Relaxed structures: Cc Cu2SnS3(010) on Cc Cu2GeSe3(010)

1 cell of Cu2SnS3(010) on 1 of Cu2GeSe3(010), with [001] along [100]; the film is strained by +3.1% and +1.8% in the plane and −1.8% along its normal. The learned potential PET-MAD placed the film on the substrate, for up to three pairs of terminations. DFT then relaxed up to 6 Å on each side of the interface, with the rest of the substrate held and the rest of the film rigid, and the same atoms of each slab alone.

The interface (32 Cu, 8 Ge, 24 S, 24 Se and 8 Sn atoms), relaxed in r2SCAN+rVV10:
96
Lattice="6.7544 0 0 2.2289 6.4211 0 0 0 57.6" pbc="T T F"
Se 4.342 0.842 6.56
Se 2.066 3.983 6.655
Ge 4.053 3.005 7.325
Cu 8.474 6.187 7.452
Cu 3.401 0.118 8.654
Cu 7.79 3.293 8.731
Se 1.08 0.874 8.799
Se 5.524 4.112 8.763
Ge 6.646 0.155 10.7
Se 4.372 0.816 10.74
Cu 4.47 3.204 10.726
Se 2.186 4.075 10.724
Cu 3.364 0 12.737
Se 1.094 0.86 12.729
Se 5.472 4.036 12.728
Ge 7.739 3.352 12.754
Cu 6.667 0.034 14.644
Se 4.432 0.865 14.684
Cu 4.404 3.244 14.711
Se 2.169 4.075 14.671
Ge 3.247 0.141 16.601
Se 0.981 0.826 16.627
Cu 7.855 3.211 16.617
Se 5.585 4.07 16.626
Cu 6.741 0 18.629
Se 4.471 0.86 18.621
Ge 4.362 3.352 18.645
Se 2.095 4.036 18.619
Cu 3.29 0.034 20.535
Se 1.054 0.865 20.575
Cu 7.782 3.244 20.602
Se 5.546 4.075 20.563
Ge 6.624 0.141 22.492
Se 4.358 0.826 22.518
Cu 4.478 3.211 22.509
Se 2.208 4.07 22.517
Cu 3.374 0.018 24.534
Se 1.097 0.874 24.51
Ge 7.73 3.374 24.542
Se 5.472 4.058 24.484
Cu 6.627 0.021 26.393
Se 4.422 0.911 26.479
Cu 4.427 3.294 26.468
Se 2.177 4.066 26.462
Se 1.067 0.938 28.287
Ge 5.579 6.406 28.384
Cu 7.788 3.379 28.455
Se 5.482 4.04 28.454
S 4.266 0.893 30.34
Cu 4.267 3.209 30.394
S 2.09 3.912 30.369
Sn 8.863 6.341 30.41
S 5.523 4.096 32.101
Cu 7.629 3.175 32.168
Cu 5.375 6.412 32.183
S 1.016 0.878 32.309
S 4.326 0.701 34.028
Sn 4.354 3.134 33.971
S 2.024 4.127 33.981
Cu 6.544 0.047 34.082
Cu 3.166 0.063 35.918
S 0.946 0.704 35.954
Sn 7.745 3.134 36.046
S 5.401 4.133 36.02
S 4.406 0.872 37.692
Cu 4.274 3.183 37.833
Cu 8.767 6.397 37.794
S 2.145 4.084 37.934
S 0.909 0.923 39.607
Sn 5.483 6.342 39.581
Cu 7.66 3.272 39.705
S 5.439 3.912 39.67
Cu 4.281 3.273 41.545
S 4.287 0.923 41.648
S 2.061 3.915 41.582
Sn 8.859 6.344 41.674
S 5.521 4.082 43.319
Cu 7.653 3.186 43.422
Cu 5.388 6.393 43.46
S 1.03 0.874 43.561
Sn 4.368 3.132 45.208
S 2.023 4.134 45.235
Cu 6.546 0.061 45.333
S 4.324 0.702 45.298
S 0.97 0.727 47.175
Cu 3.191 0.068 47.273
Sn 7.762 3.156 47.309
S 5.419 4.128 47.257
S 4.512 0.926 48.968
Cu 6.686 0.041 49.132
Cu 4.322 3.213 49.15
S 2.185 4.13 49.175
Sn 5.054 6.27 50.296
Cu 7.348 3.066 50.387
S 5.423 4.013 51.001
S 0.851 0.944 51.053

The strained slab of Cc Cu2SnS3(010) alone (16 Cu, 24 S and 8 Sn atoms), relaxed in r2SCAN+rVV10:
48
Lattice="6.7544 0 0 2.2289 6.4211 0 0 0 34.56" pbc="T T F"
S 4.227 0.949 6.851
S 2.064 3.994 6.915
Cu 3.995 3.061 7.505
Sn 8.424 6.251 7.616
Cu 3.303 0.029 8.746
S 5.56 4.137 8.742
Cu 7.685 3.221 8.752
S 1.13 0.93 8.926
Cu 6.586 0.102 10.642
Sn 4.381 3.157 10.61
S 4.347 0.729 10.721
S 2.05 4.14 10.659
Cu 3.165 0.076 12.573
S 0.945 0.717 12.61
Sn 7.744 3.147 12.702
S 5.4 4.146 12.676
S 4.405 0.885 14.347
Cu 8.766 6.41 14.45
Cu 4.273 3.196 14.488
S 2.144 4.097 14.589
Sn 5.482 6.355 16.236
S 0.908 0.936 16.263
S 5.438 3.925 16.326
Cu 7.659 3.285 16.361
Cu 4.28 3.286 18.201
S 2.06 3.928 18.238
S 4.286 0.936 18.304
Sn 8.858 6.357 18.329
S 5.519 4.095 19.975
Cu 7.652 3.199 20.078
Cu 5.388 6.406 20.116
S 1.029 0.887 20.217
Sn 4.367 3.145 21.864
S 2.022 4.146 21.891
Cu 6.545 0.074 21.988
S 4.323 0.714 21.954
S 0.969 0.74 23.831
Cu 3.19 0.081 23.929
S 5.418 4.141 23.912
Sn 7.761 3.169 23.965
S 4.511 0.939 25.623
Cu 6.686 0.054 25.788
Cu 4.321 3.226 25.805
S 2.184 4.143 25.831
Cu 7.347 3.079 27.042
Sn 5.053 6.283 26.951
S 0.85 0.957 27.709
S 5.422 4.025 27.657

The interface (32 Cu, 8 Ge, 24 S, 24 Se and 8 Sn atoms), relaxed in r2SCAN+rVV10:
96
Lattice="6.7544 0 0 2.2289 6.4211 0 0 0 60.48" pbc="T T F"
Se 4.342 0.842 6.91
Se 2.066 3.983 7.005
Ge 4.053 3.005 7.675
Cu 8.474 6.187 7.803
Cu 3.401 0.118 9.004
Se 1.08 0.874 9.15
Cu 7.79 3.293 9.081
Se 5.524 4.112 9.113
Ge 6.646 0.155 11.05
Se 4.372 0.816 11.09
Cu 4.47 3.204 11.076
Se 2.186 4.075 11.075
Cu 3.364 0 13.087
Se 1.094 0.86 13.079
Ge 7.739 3.352 13.104
Se 5.472 4.036 13.078
Cu 6.667 0.034 14.994
Se 4.432 0.865 15.034
Se 2.169 4.075 15.021
Cu 4.404 3.244 15.061
Ge 3.247 0.141 16.951
Se 0.981 0.826 16.977
Cu 7.855 3.211 16.968
Se 5.585 4.07 16.976
Cu 6.741 0 18.979
Se 4.471 0.86 18.971
Ge 4.362 3.352 18.996
Se 2.095 4.036 18.97
Cu 3.29 0.034 20.885
Se 1.054 0.865 20.925
Se 5.546 4.075 20.913
Cu 7.782 3.244 20.953
Ge 6.624 0.141 22.843
Se 4.358 0.826 22.869
Cu 4.478 3.211 22.859
Se 2.208 4.07 22.867
Se 5.481 4.046 24.832
Cu 3.333 0.009 24.865
Se 1.069 0.861 24.889
Ge 7.746 3.363 24.886
Se 4.407 0.863 26.811
Cu 4.415 3.236 26.804
Se 2.204 4.108 26.786
Cu 6.673 0.102 26.889
Cu 7.561 2.898 28.218
Ge 3.194 0.03 28.672
Se 5.544 4.032 28.746
Se 0.948 0.704 28.952
S 4.367 0.817 30.551
Cu 4.782 2.963 30.671
Sn 5.21 6.42 32.44
S 0.659 0.982 32.502
S 5.164 3.95 32.604
Cu 7.161 3.128 33.116
S 4.052 0.936 34.525
Cu 4.082 3.245 34.495
S 1.9 3.982 34.497
Sn 6.412 0.003 34.553
S 5.307 4.148 36.229
Cu 7.426 3.241 36.32
Cu 2.933 0.027 36.358
S 0.803 0.928 36.459
Sn 4.141 3.186 38.106
S 1.796 4.188 38.133
Cu 6.319 0.116 38.231
S 4.098 0.756 38.196
Cu 2.94 0.117 40.071
S 0.72 0.759 40.108
Sn 7.518 3.188 40.2
S 5.174 4.188 40.174
S 4.179 0.926 41.845
Cu 6.311 0.03 41.948
Cu 4.047 3.237 41.986
S 1.918 4.139 42.087
Sn 5.256 6.397 43.734
S 0.682 0.978 43.761
S 5.212 3.967 43.824
Cu 7.433 3.326 43.859
Cu 4.054 3.328 45.699
S 1.834 3.969 45.735
S 4.06 0.977 45.801
Sn 8.632 6.399 45.827
S 5.294 4.137 47.473
Cu 2.933 0.027 47.614
Cu 7.426 3.241 47.575
S 0.803 0.928 47.715
S 4.198 0.777 49.4
Sn 4.121 3.208 49.366
S 1.767 4.154 49.408
Cu 6.384 0.045 49.498
Cu 4.986 6.287 50.796
S 0.827 0.898 51.285
S 5.073 4.153 51.436
Sn 7.441 3.346 51.57
Cu 2.115 5.962 52.609
S 1.479 4.211 53.591

The strained slab of Cc Cu2SnS3(010) alone (16 Cu, 24 S and 8 Sn atoms), relaxed in r2SCAN+rVV10:
48
Lattice="6.7544 0 0 2.2289 6.4211 0 0 0 38.4" pbc="T T F"
S 3.801 1.004 7.571
Cu 4.4 2.75 8.586
Sn 2.984 0.164 9.594
S 0.611 0.98 9.732
S 5.34 4.135 9.879
Cu 7.268 3.117 10.389
Cu 4.175 3.262 11.672
Sn 6.403 0.011 11.79
S 4.049 0.957 11.758
S 1.975 3.998 11.768
Cu 7.435 3.253 13.548
S 5.329 4.162 13.47
Cu 2.942 0.039 13.586
S 0.813 0.94 13.687
Sn 4.151 3.198 15.334
S 4.107 0.768 15.424
S 1.806 4.2 15.361
Cu 6.328 0.128 15.459
Cu 2.949 0.129 17.299
S 0.729 0.771 17.335
Sn 7.527 3.2 17.427
S 5.184 4.2 17.401
S 4.189 0.938 19.073
Cu 6.321 0.042 19.175
Cu 4.057 3.249 19.213
S 1.927 4.151 19.314
S 0.692 0.989 20.988
Sn 5.265 6.409 20.962
Cu 7.443 3.338 21.086
S 5.221 3.978 21.051
Cu 4.064 3.34 22.926
S 4.069 0.989 23.029
S 1.843 3.981 22.963
Sn 8.642 6.411 23.055
S 5.303 4.149 24.7
Cu 2.942 0.039 24.841
Cu 7.435 3.253 24.803
S 0.813 0.94 24.942
S 4.208 0.788 26.628
Sn 4.131 3.22 26.594
S 1.776 4.166 26.636
Cu 6.394 0.057 26.725
Cu 4.996 6.299 28.023
S 0.837 0.91 28.513
S 5.082 4.165 28.664
Sn 7.45 3.358 28.797
Cu 2.124 5.974 29.836
S 1.488 4.223 30.819
